Relaxed structures from a DFT study of gaseous InBr3(NCMe); name: (acetonitrile)tribromoindium

They can include metastable forms and fragments. An ion may have rearranged or come apart. Learned potentials proposed many of the starting structures.

The neutral form of InBr3(NCMe) (3 Br, 2 C, 3 H, 1 In and 1 N atoms, singlet), relaxed in ωB97X-D3(BJ):
10
pbc="F F F"
In 0.078 1.121 2.265
Br 0.449 -0.87 3.639
Br -2.166 2.096 2.256
Br 1.972 2.623 1.891
C -0.073 -1.049 -2.118
C -0.021 -0.401 -0.817
N 0.019 0.107 0.206
H -1.047 -0.866 -2.573
H 0.078 -2.122 -1.993
H 0.712 -0.64 -2.756

The cation of InBr3(NCMe) (3 Br, 2 C, 3 H, 1 In and 1 N atoms, charge +1, doublet), relaxed in ωB97X-D3(BJ):
10
pbc="F F F"
In -0.474 1.533 1.76
Br -1.381 -0.03 3.519
Br -2.993 1.558 1.677
Br 1.129 3.287 1.88
C 0.754 -1.352 -1.849
C 0.362 -0.493 -0.747
N 0.051 0.183 0.121
H 0.25 -2.314 -1.749
H 1.837 -1.495 -1.824
H 0.465 -0.877 -2.789

The anion of InBr3(NCMe) (3 Br, 2 C, 3 H, 1 In and 1 N atoms, charge -1, doublet), relaxed in ωB97X-D3(BJ):
10
pbc="F F F"
In 0.683 2.558 1.432
Br 2.305 0.651 1.998
Br -1.664 1.704 2.022
Br 0.732 2.808 -1.122
C -0.222 -0.873 -0.493
C -0.583 -2.112 -1.177
N -0.867 -3.087 -1.716
H -1.053 -0.519 0.118
H 0.03 -0.097 -1.217
H 0.64 -1.034 0.156

The neutral form of InBr2(NCMe) (2 Br, 2 C, 3 H, 1 In and 1 N atoms, doublet), relaxed in ωB97X-D3(BJ):
9
pbc="F F F"
In -2.489 1.163 1.227
Br -1.455 0.235 3.311
Br -3.744 -0.479 -0.182
C 1.685 -0.386 -0.892
C 0.499 0.305 -0.409
N -0.436 0.841 -0.023
H 1.393 -1.127 -1.637
H 2.174 -0.885 -0.054
H 2.372 0.333 -1.34

The cation of InBr2(NCMe) (2 Br, 2 C, 3 H, 1 In and 1 N atoms, charge +1, singlet), relaxed in ωB97X-D3(BJ):
9
pbc="F F F"
In -2.337 0.415 1.32
Br -1.769 1.291 3.444
Br -4.055 -0.26 -0.162
C 1.786 -0.317 -1.01
C 0.54 -0.095 -0.302
N -0.444 0.081 0.257
H 1.567 -0.552 -2.053
H 2.316 -1.151 -0.544
H 2.396 0.587 -0.95

The anion of InBr2(NCMe) (2 Br, 2 C, 3 H, 1 In and 1 N atoms, charge -1, singlet), relaxed in ωB97X-D3(BJ):
9
pbc="F F F"
In 0.488 -0.454 3.885
Br -0.8 1.41 2.439
Br 1.294 -1.994 1.835
C -0.166 0.219 -0.876
C -0.154 0.07 -2.329
N -0.149 -0.04 -3.475
H -1.189 0.254 -0.504
H 0.327 1.147 -0.585
H 0.349 -0.612 -0.39
